Relaxed structures: R-3 NaBiO3(0001) on Fd-3m Si(110)

4 cells of NaBiO3(0001) on 5 of Si(110), with [1-210] along [001]; the film is strained by −0.7% and −2.6% in the plane and +1.3% along its normal. The learned potential PET-MAD placed the film on the substrate, for up to three pairs of terminations. DFT then relaxed up to 6 Å on each side of the interface, with the rest of the substrate held and the rest of the film rigid, and the same atoms of each slab alone.

The interface (32 Bi, 10 H, 32 Na, 96 O and 120 Si atoms), relaxed in r2SCAN+rVV10:
290
Lattice="0 5.431 0 -19.2015 0 0 0 0 57.6" pbc="T T F"
H -19.193 2.223 6.905
H -15.353 2.223 6.905
H -11.513 2.223 6.905
H -7.673 2.223 6.905
H -3.832 2.223 6.905
H -17.27 4.58 6.905
H -13.43 4.58 6.905
H -9.589 4.58 6.905
H -5.749 4.58 6.905
H -1.909 4.58 6.905
Si -17.274 0.02 8.12
Si -13.434 0.02 8.12
Si -9.593 0.02 8.12
Si -5.753 0.02 8.12
Si -1.913 0.02 8.12
Si -19.193 1.355 8.121
Si -15.353 1.355 8.121
Si -11.513 1.355 8.121
Si -7.672 1.355 8.121
Si -3.832 1.355 8.121
Si -19.196 2.723 10.021
Si -15.355 2.723 10.021
Si -11.515 2.723 10.021
Si -7.675 2.723 10.021
Si -3.834 2.723 10.021
Si -17.275 4.077 10.019
Si -13.434 4.077 10.019
Si -9.594 4.077 10.019
Si -5.754 4.077 10.019
Si -1.913 4.077 10.019
Si -17.279 0.004 11.935
Si -13.439 0.004 11.935
Si -9.598 0.004 11.935
Si -5.758 0.004 11.935
Si -1.918 0.004 11.935
Si -19.198 1.359 11.933
Si -15.357 1.359 11.933
Si -11.517 1.359 11.933
Si -7.677 1.359 11.933
Si -3.836 1.359 11.933
Si -15.361 2.716 13.848
Si -11.521 2.716 13.848
Si -7.681 2.716 13.848
Si -3.84 2.716 13.848
Si 0 2.716 13.848
Si -17.281 4.073 13.848
Si -13.441 4.073 13.848
Si -9.601 4.073 13.848
Si -5.76 4.073 13.848
Si -1.92 4.073 13.848
Si -17.281 0 15.768
Si -13.441 0 15.768
Si -9.601 0 15.768
Si -5.76 0 15.768
Si -1.92 0 15.768
Si -15.361 1.358 15.768
Si -11.521 1.358 15.768
Si -7.681 1.358 15.768
Si -3.84 1.358 15.768
Si 0 1.358 15.768
Si -15.361 2.716 17.688
Si -11.521 2.716 17.688
Si -7.681 2.716 17.688
Si -3.84 2.716 17.688
Si 0 2.716 17.688
Si -17.281 4.073 17.688
Si -13.441 4.073 17.688
Si -9.601 4.073 17.688
Si -5.76 4.073 17.688
Si -1.92 4.073 17.688
Si -17.281 0 19.608
Si -13.441 0 19.608
Si -9.601 0 19.608
Si -5.76 0 19.608
Si -1.92 0 19.608
Si -15.361 1.358 19.608
Si -11.521 1.358 19.608
Si -7.681 1.358 19.608
Si -3.84 1.358 19.608
Si 0 1.358 19.608
Si -15.361 2.716 21.529
Si -11.521 2.716 21.529
Si -7.681 2.716 21.529
Si -3.84 2.716 21.529
Si 0 2.716 21.529
Si -17.281 4.073 21.529
Si -13.441 4.073 21.529
Si -9.601 4.073 21.529
Si -5.76 4.073 21.529
Si -1.92 4.073 21.529
Si -17.281 0 23.449
Si -13.441 0 23.449
Si -9.601 0 23.449
Si -5.76 0 23.449
Si -1.92 0 23.449
Si -15.361 1.358 23.449
Si -11.521 1.358 23.449
Si -7.681 1.358 23.449
Si -3.84 1.358 23.449
Si 0 1.358 23.449
Si -3.85 2.734 25.338
Si -9.611 4.043 25.325
Si -13.431 4.057 25.338
Si -19.186 2.729 25.377
Si -15.345 2.727 25.366
Si -11.522 2.71 25.359
Si -7.704 2.701 25.375
Si -17.263 4.077 25.368
Si -5.801 4.058 25.374
Si -1.912 4.087 25.395
Si -3.918 1.303 27.171
Si -13.416 5.426 27.222
Si -9.625 5.392 27.211
Si -17.213 0.043 27.255
Si -1.888 0.055 27.302
Si -11.511 1.335 27.254
Si -7.757 1.349 27.296
Si -19.152 1.386 27.305
Si -15.301 1.374 27.277
Si -5.85 5.417 27.286
Si -4.321 2.481 29.131
Si -11.525 2.586 29.244
Si -18.875 2.716 29.236
Si -17.026 4.188 29.19
Si -13.327 4.196 29.205
Si -9.689 4.189 29.212
Si -7.901 2.548 29.329
Si -15.136 2.619 29.27
Si -6.087 4.152 29.26
Si -1.604 4.263 29.316
O -2.88 3.243 29.457
O -4.63 1.424 30.251
O -13.222 4.919 30.61
O -9.735 4.969 30.582
O -11.621 2.011 30.713
O -18.951 2.116 30.713
O -16.868 4.791 30.658
O -1.339 5.042 30.653
O -15.207 2.045 30.753
O -7.907 1.963 30.807
O -6.13 4.601 30.783
Na -2.447 1.428 30.898
Na -11.473 0.137 31.835
Na -5.859 2.606 31.866
Na -16.87 2.877 32.038
Bi -14.987 0.064 32.407
Bi -18.349 0.256 32.596
O -3.346 2.549 32.646
Bi -9.849 2.819 32.635
Bi -7.92 5.35 32.612
Bi -4.522 5.404 32.747
Bi -13.222 2.862 32.869
Bi -1.064 3.094 32.874
O -6.304 1.051 33.423
O -9.684 0.925 33.484
O -16.551 1.059 33.485
O -13.351 0.893 33.599
O -18.256 3.86 33.645
O -0.5 1.298 33.848
O -5.536 3.892 33.814
O -14.843 3.838 33.887
O -11.489 3.356 33.987
O -8.567 3.734 34.011
O -3.743 0.568 34.589
Bi -3.82 2.728 34.693
O -1.84 3.595 34.691
Na -11.482 0.052 35.066
Na -6.993 2.648 35.095
Na -16.573 2.82 35.069
Na -1.727 0.194 35.335
Na -10.031 2.797 35.936
Na -14.783 5.389 35.864
Na -0.326 2.746 36.043
Na -5.32 5.375 36.01
O -11.774 1.643 37.091
O -2.173 1.643 37.091
O -17.768 1.783 37.072
O -8.167 1.783 37.072
O -14.93 2.056 37.075
O -5.329 2.056 37.075
O -16.574 4.359 37.091
O -6.973 4.359 37.091
O -12.968 4.498 37.072
O -3.367 4.498 37.072
O -10.13 4.771 37.075
O -0.529 4.771 37.075
Bi -18.042 0.006 38.101
Bi -8.442 0.006 38.101
Bi -13.242 2.722 38.101
Bi -3.641 2.722 38.101
Bi -11.618 0.009 38.458
Bi -2.017 0.009 38.458
Bi -16.418 2.724 38.458
Bi -6.817 2.724 38.458
O -9.93 0.677 39.484
O -0.329 0.677 39.484
O -16.693 0.948 39.488
O -7.092 0.948 39.488
O -13.088 1.088 39.467
O -3.487 1.088 39.467
O -14.73 3.393 39.484
O -5.13 3.393 39.484
O -11.893 3.664 39.488
O -2.292 3.664 39.488
O -17.888 3.803 39.467
O -8.287 3.803 39.467
Na -14.837 0.014 40.515
Na -5.236 0.014 40.515
Na -10.037 2.73 40.515
Na -0.436 2.73 40.515
Na -18.025 0.001 41.322
Na -8.424 0.001 41.322
Na -13.224 2.716 41.322
Na -3.623 2.716 41.322
O -14.974 1.643 42.369
O -5.373 1.643 42.369
O -11.367 1.783 42.35
O -1.767 1.783 42.35
O -18.13 2.056 42.353
O -8.53 2.056 42.353
O -10.174 4.359 42.369
O -0.573 4.359 42.369
O -16.168 4.498 42.35
O -6.567 4.498 42.35
O -13.33 4.771 42.353
O -3.729 4.771 42.353
Bi -11.642 0.006 43.379
Bi -2.041 0.006 43.379
Bi -16.442 2.722 43.379
Bi -6.842 2.722 43.379
Bi -14.818 0.009 43.736
Bi -5.217 0.009 43.736
Bi -10.018 2.724 43.736
Bi -0.417 2.724 43.736
O -16.288 1.088 44.745
O -6.687 1.088 44.745
O -11.488 3.803 44.745
O -1.887 3.803 44.745
O -13.13 0.677 44.761
O -3.53 0.677 44.761
O -10.292 0.948 44.766
O -0.692 0.948 44.766
O -17.931 3.393 44.761
O -8.33 3.393 44.761
O -15.093 3.664 44.766
O -5.492 3.664 44.766
Na -18.037 0.014 45.793
Na -8.437 0.014 45.793
Na -13.237 2.73 45.793
Na -3.636 2.73 45.793
Na -16.425 2.713 46.609
Na -6.824 2.713 46.609
Na -11.625 5.429 46.609
Na -2.024 5.429 46.609
O -18.199 1.672 47.67
O -8.598 1.672 47.67
O -14.593 1.765 47.668
O -4.992 1.765 47.668
O -11.682 2.044 47.671
O -2.081 2.044 47.671
O -13.398 4.387 47.67
O -3.798 4.387 47.67
O -9.793 4.48 47.668
O -0.192 4.48 47.668
O -16.483 4.76 47.671
O -6.882 4.76 47.671
Bi -14.837 0.012 48.783
Bi -5.236 0.012 48.783
Bi -10.037 2.728 48.783
Bi -0.436 2.728 48.783
Bi -18.014 0.012 48.959
Bi -8.413 0.012 48.959
Bi -13.214 2.728 48.959
Bi -3.613 2.728 48.959
O -16.387 0.686 50.065
O -6.786 0.686 50.065
O -13.459 0.99 50.065
O -3.858 0.99 50.065
O -9.835 1.058 50.059
O -0.234 1.058 50.059
O -11.586 3.402 50.065
O -1.986 3.402 50.065
O -18.259 3.706 50.065
O -8.658 3.706 50.065
O -14.635 3.773 50.059
O -5.034 3.773 50.059
Na -11.625 0.035 50.875
Na -2.024 0.035 50.875
Na -16.425 2.751 50.875
Na -6.825 2.751 50.875

The strained slab of R-3 NaBiO3(0001) alone (32 Bi, 32 Na and 96 O atoms), relaxed in r2SCAN+rVV10:
160
Lattice="0 5.431 0 -19.2015 0 0 0 0 33.6" pbc="T T F"
Na -11.623 0.038 6.851
Na -2.022 0.038 6.851
Na -16.424 2.754 6.851
Na -6.823 2.754 6.851
O -18.216 1.726 7.647
O -8.616 1.726 7.648
O -14.588 1.795 7.646
O -4.987 1.795 7.646
O -11.663 2.106 7.645
O -2.062 2.106 7.644
O -13.416 4.442 7.648
O -3.815 4.442 7.647
O -9.788 4.511 7.647
O -0.186 4.51 7.646
O -16.463 4.822 7.644
O -6.863 4.822 7.644
Bi -14.835 0.059 8.749
Bi -5.234 0.059 8.749
Bi -10.034 2.774 8.75
Bi -0.433 2.773 8.749
Bi -18.012 0.06 8.926
Bi -8.411 0.06 8.927
Bi -13.211 2.776 8.926
Bi -3.611 2.775 8.926
O -16.371 0.745 10.037
O -6.77 0.744 10.037
O -13.452 1.026 10.04
O -3.851 1.025 10.039
O -9.847 1.112 10.04
O -0.246 1.111 10.039
O -11.571 3.46 10.037
O -1.97 3.46 10.036
O -18.252 3.74 10.04
O -8.651 3.741 10.04
O -14.647 3.828 10.039
O -5.046 3.827 10.039
Na -11.625 0.074 11.103
Na -2.024 0.072 11.103
Na -16.425 2.789 11.103
Na -6.824 2.788 11.103
Na -14.802 0.053 11.925
Na -5.202 0.054 11.925
Na -10.002 2.769 11.926
Na -0.401 2.769 11.925
O -11.756 1.698 12.97
O -2.155 1.698 12.97
O -17.75 1.838 12.951
O -8.149 1.838 12.951
O -14.912 2.111 12.954
O -5.311 2.111 12.954
O -16.556 4.413 12.97
O -6.955 4.413 12.97
O -12.95 4.553 12.951
O -3.349 4.553 12.951
O -10.112 4.826 12.954
O -0.511 4.826 12.954
Bi -18.024 0.061 13.98
Bi -8.424 0.061 13.98
Bi -13.224 2.777 13.98
Bi -3.623 2.777 13.98
Bi -11.6 0.064 14.337
Bi -1.999 0.064 14.337
Bi -16.4 2.779 14.337
Bi -6.799 2.779 14.337
O -13.07 1.143 15.346
O -3.469 1.143 15.346
O -17.87 3.858 15.346
O -8.27 3.858 15.346
O -9.912 0.732 15.363
O -0.311 0.732 15.363
O -16.675 1.003 15.367
O -7.074 1.003 15.367
O -14.712 3.447 15.363
O -5.112 3.447 15.363
O -11.875 3.718 15.367
O -2.274 3.718 15.367
Na -14.819 0.069 16.394
Na -5.218 0.069 16.394
Na -10.019 2.785 16.394
Na -0.418 2.785 16.394
Na -18.007 0.055 17.201
Na -8.406 0.055 17.201
Na -13.206 2.771 17.201
Na -3.606 2.771 17.201
O -14.956 1.698 18.247
O -5.355 1.698 18.247
O -11.35 1.838 18.229
O -1.749 1.838 18.229
O -18.113 2.111 18.232
O -8.512 2.111 18.232
O -10.156 4.413 18.247
O -0.555 4.413 18.247
O -16.15 4.553 18.229
O -6.549 4.553 18.229
O -13.312 4.826 18.232
O -3.711 4.826 18.232
Bi -11.624 0.061 19.258
Bi -2.023 0.061 19.258
Bi -16.424 2.777 19.258
Bi -6.824 2.777 19.258
Bi -14.8 0.064 19.615
Bi -5.199 0.064 19.615
Bi -10 2.779 19.615
Bi -0.399 2.779 19.615
O -13.112 0.732 20.64
O -3.512 0.732 20.64
O -10.274 1.003 20.645
O -0.674 1.003 20.645
O -16.27 1.143 20.624
O -6.669 1.143 20.624
O -17.913 3.447 20.64
O -8.312 3.447 20.64
O -15.075 3.718 20.645
O -5.474 3.718 20.645
O -11.47 3.858 20.624
O -1.869 3.858 20.624
Na -18.019 0.069 21.671
Na -8.419 0.069 21.671
Na -13.219 2.785 21.671
Na -3.618 2.785 21.671
Na -11.607 0.053 22.487
Na -2.006 0.053 22.487
Na -16.407 2.768 22.487
Na -6.806 2.768 22.487
O -18.181 1.727 23.549
O -8.58 1.727 23.549
O -14.575 1.819 23.547
O -4.974 1.819 23.547
O -13.38 4.442 23.549
O -3.78 4.442 23.549
O -9.775 4.535 23.547
O -0.174 4.535 23.547
O -11.664 2.099 23.55
O -2.063 2.099 23.55
O -16.465 4.815 23.55
O -6.864 4.815 23.55
Bi -14.819 0.067 24.662
Bi -5.218 0.067 24.662
Bi -10.019 2.783 24.662
Bi -0.418 2.783 24.662
Bi -17.996 0.067 24.838
Bi -8.396 0.067 24.838
Bi -13.196 2.783 24.838
Bi -3.595 2.783 24.838
O -16.369 0.741 25.944
O -6.768 0.741 25.944
O -13.441 1.045 25.944
O -3.84 1.045 25.944
O -9.817 1.113 25.938
O -0.216 1.113 25.938
O -11.568 3.457 25.944
O -1.968 3.457 25.944
O -18.241 3.76 25.944
O -14.617 3.828 25.938
O -8.64 3.76 25.944
O -5.016 3.828 25.938
Na -11.607 0.09 26.754
Na -2.006 0.09 26.754
Na -16.407 2.805 26.754
Na -6.807 2.805 26.754
